Relaxed structures from a DFT study of a free-standing (001) film of 6 cation layers cut from polar orthorhombic (Pca21) Hf0.5Zr0.5O2; polar axis c, Hf and Zr in alternate planes, with 2 H2O taken up on each face per 26 Å² cell, faces named by its polarization as cut

They can include metastable forms, forms that only their symmetry keeps from distorting, and reference structures, such as a clean host or a free molecule. Many lattices were held, and may come from another functional. Learned potentials proposed many of the starting structures, and made any amorphous part.

A film (8 H, 6 Hf, 28 O and 6 Zr atoms), relaxed in r2SCAN+rVV10:
48
Lattice="5.0381 0 0 -0.0016 5.2489 0 0 0 31" pbc="T T F"
H 2.453 1.966 7.006
H 2.544 4.606 7.005
H 4.007 0.722 7.801
H 1.036 3.341 7.805
O 2.2 2.298 7.871
O 2.81 4.943 7.864
O 4.707 1.394 8.029
O 0.348 4.03 8.031
Hf 1.2 0.502 9.108
Zr 3.84 3.135 9.119
O 2.499 1.653 10.249
O 2.522 4.299 10.252
O 5.014 2.084 10.496
O 0 4.722 10.482
Hf 3.638 0.563 11.579
Zr 1.396 3.18 11.584
O 2.727 2.163 12.712
O 2.341 4.794 12.739
O 4.938 0.967 13.136
O 0.125 3.598 13.159
Zr 3.956 2.446 14.328
Hf 1.076 5.07 14.332
O 2.499 1.049 15.287
O 2.519 3.691 15.296
O 5.034 1.213 15.716
O 5.022 3.859 15.723
Zr 1.444 2.464 16.677
Hf 3.581 5.088 16.672
O 2.803 1.45 17.786
O 2.251 4.08 17.812
O 0.283 2.576 18.379
O 4.766 5.195 18.355
Zr 3.955 1.571 19.488
Hf 1.067 4.193 19.489
O 2.486 0.177 20.425
O 2.523 2.818 20.43
O 0.013 0.356 20.875
O 5.004 3 20.888
Zr 1.413 1.631 21.846
Hf 3.605 4.265 21.814
O 2.976 0.773 22.835
O 2.089 3.403 22.856
H 3.796 1.219 23.256
H 1.269 3.852 23.259
O 0.158 1.631 23.506
O 4.868 4.242 23.462
H 0.071 2.486 23.96
H 4.894 5.049 23.995

A film (8 H, 6 Hf, 28 O and 6 Zr atoms), relaxed in r2SCAN+rVV10:
48
Lattice="5.0381 0 0 -0.0016 5.2489 0 0 0 31.4" pbc="T T F"
H 2.069 0.209 6.989
H 2.451 2.349 7.427
O 2.293 0.796 7.716
O 2.602 3.307 7.672
H 3.86 1.108 7.898
H 1.662 3.662 7.882
O 4.611 1.596 8.333
O 0.397 4.243 8.392
Hf 1.056 0.66 9.411
Zr 3.998 3.354 9.385
O 2.476 1.955 10.306
O 2.547 4.607 10.299
O 0.018 2.11 10.781
O 5.005 4.747 10.855
Hf 3.575 0.769 11.714
Zr 1.46 3.372 11.713
O 2.958 2.495 12.761
O 2.12 5.116 12.782
O 4.643 0.733 13.471
O 0.441 3.352 13.5
Zr 3.983 2.462 14.545
Hf 1.064 5.085 14.543
O 2.49 1.112 15.438
O 2.551 3.759 15.443
O 0.032 1.223 15.952
O 5.008 3.87 15.958
Zr 1.464 2.521 16.85
Hf 3.583 5.146 16.852
O 2.962 1.631 17.894
O 2.122 4.249 17.924
O 0.439 2.485 18.633
O 4.637 5.113 18.615
Zr 3.979 1.609 19.682
Hf 1.054 4.212 19.681
O 2.486 0.234 20.54
O 2.536 2.872 20.613
O 0.029 0.373 21.097
O 4.994 3.025 21.089
Zr 1.479 1.626 22.01
Hf 3.573 4.32 21.983
O 2.918 0.738 23.002
O 2.088 3.386 23.062
H 4.184 1.312 23.514
H 1.337 3.872 23.497
O 0.086 1.668 23.725
O 4.806 4.178 23.681
H 4.971 2.626 23.969
H 4.577 4.759 24.411

A film (8 H, 6 Hf, 28 O and 6 Zr atoms), relaxed in r2SCAN+rVV10:
48
Lattice="5.0381 0 0 -0.0016 5.2489 0 0 0 31.2" pbc="T T F"
H 2.655 2.506 7.018
H 2.328 5.189 6.985
O 2.291 0.744 7.521
O 2.752 3.354 7.482
H 3.733 1.066 7.779
H 1.345 3.703 7.781
O 4.565 1.475 8.202
O 0.512 4.108 8.219
Hf 1.09 0.659 9.207
Zr 3.947 3.291 9.179
O 2.483 1.948 10.108
O 2.552 4.592 10.12
O 0.026 2.091 10.604
O 5.003 4.733 10.609
Hf 3.589 0.748 11.515
Zr 1.447 3.369 11.52
O 2.962 2.49 12.554
O 2.107 5.12 12.583
O 4.63 0.711 13.279
O 0.441 3.34 13.309
Zr 3.973 2.452 14.344
Hf 1.062 5.076 14.35
O 2.486 1.104 15.242
O 2.547 3.75 15.245
O 0.029 1.214 15.754
O 5.003 3.859 15.763
Zr 1.459 2.51 16.655
Hf 3.581 5.137 16.655
O 2.967 1.626 17.695
O 2.113 4.244 17.724
O 0.444 2.466 18.442
O 4.628 5.094 18.422
Zr 3.977 1.593 19.487
Hf 1.053 4.198 19.485
O 2.485 0.221 20.343
O 2.536 2.86 20.417
O 0.03 0.358 20.902
O 4.993 3.01 20.895
Zr 1.48 1.613 21.814
Hf 3.573 4.306 21.788
O 2.921 0.728 22.804
O 2.088 3.373 22.867
H 4.187 1.298 23.319
H 1.335 3.859 23.301
O 0.09 1.652 23.532
O 4.806 4.163 23.486
H 4.974 2.61 23.776
H 4.579 4.746 24.215

A film (8 H, 6 Hf, 28 O and 6 Zr atoms), relaxed in r2SCAN+rVV10:
48
Lattice="5.0381 0 0 -0.0016 5.2489 0 0 0 31" pbc="T T F"
H 2.667 2.507 7.018
H 2.35 5.19 6.986
O 2.315 0.746 7.522
O 2.763 3.356 7.48
H 3.756 1.074 7.774
H 1.355 3.712 7.776
O 4.587 1.488 8.195
O 0.524 4.12 8.213
Hf 1.108 0.667 9.204
Zr 3.962 3.299 9.174
O 2.502 1.954 10.106
O 2.569 4.598 10.118
O 0.044 2.099 10.599
O 5.022 4.742 10.605
Hf 3.609 0.756 11.513
Zr 1.466 3.376 11.517
O 2.977 2.495 12.554
O 2.13 5.123 12.583
O 4.654 0.724 13.275
O 0.456 3.352 13.304
Zr 3.993 2.46 14.342
Hf 1.083 5.084 14.347
O 2.505 1.112 15.24
O 2.566 3.758 15.246
O 0.047 1.222 15.752
O 5.024 3.868 15.759
Zr 1.474 2.52 16.656
Hf 3.602 5.144 16.651
O 2.976 1.627 17.694
O 2.134 4.255 17.725
O 0.457 2.482 18.443
O 4.648 5.101 18.416
Zr 3.985 1.597 19.482
Hf 1.088 4.218 19.486
O 2.504 0.232 20.394
O 2.561 2.874 20.399
O 0.05 0.375 20.881
O 5.02 3.018 20.893
Zr 1.443 1.672 21.826
Hf 3.625 4.305 21.794
O 3.043 0.851 22.786
O 2.068 3.483 22.806
H 3.874 1.26 23.224
H 1.238 3.897 23.226
O 0.242 1.617 23.518
O 4.833 4.226 23.476
H 0.145 2.467 23.978
H 4.867 5.029 24.014
